Relaxed crystal structures

Ag2TiIn (I4/mmm), relaxed in r2SCAN:
{"group": "I4/mmm", "cell": {"a": 4.478, "c": 7.247}, "sites": [["Ag", "4d", 0, 0.5, 0.25], ["Ti", "2a", 0, 0, 0], ["In", "2b", 0, 0, 0.5]]}

Ag2ZrIn (Fm-3m), relaxed in r2SCAN:
{"group": "Fm-3m", "cell": {"a": 6.758}, "sites": [["Ag", "8c", 0.25, 0.25, 0.25], ["Zr", "4a", 0, 0, 0], ["In", "4b", 0.5, 0.5, 0.5]]}
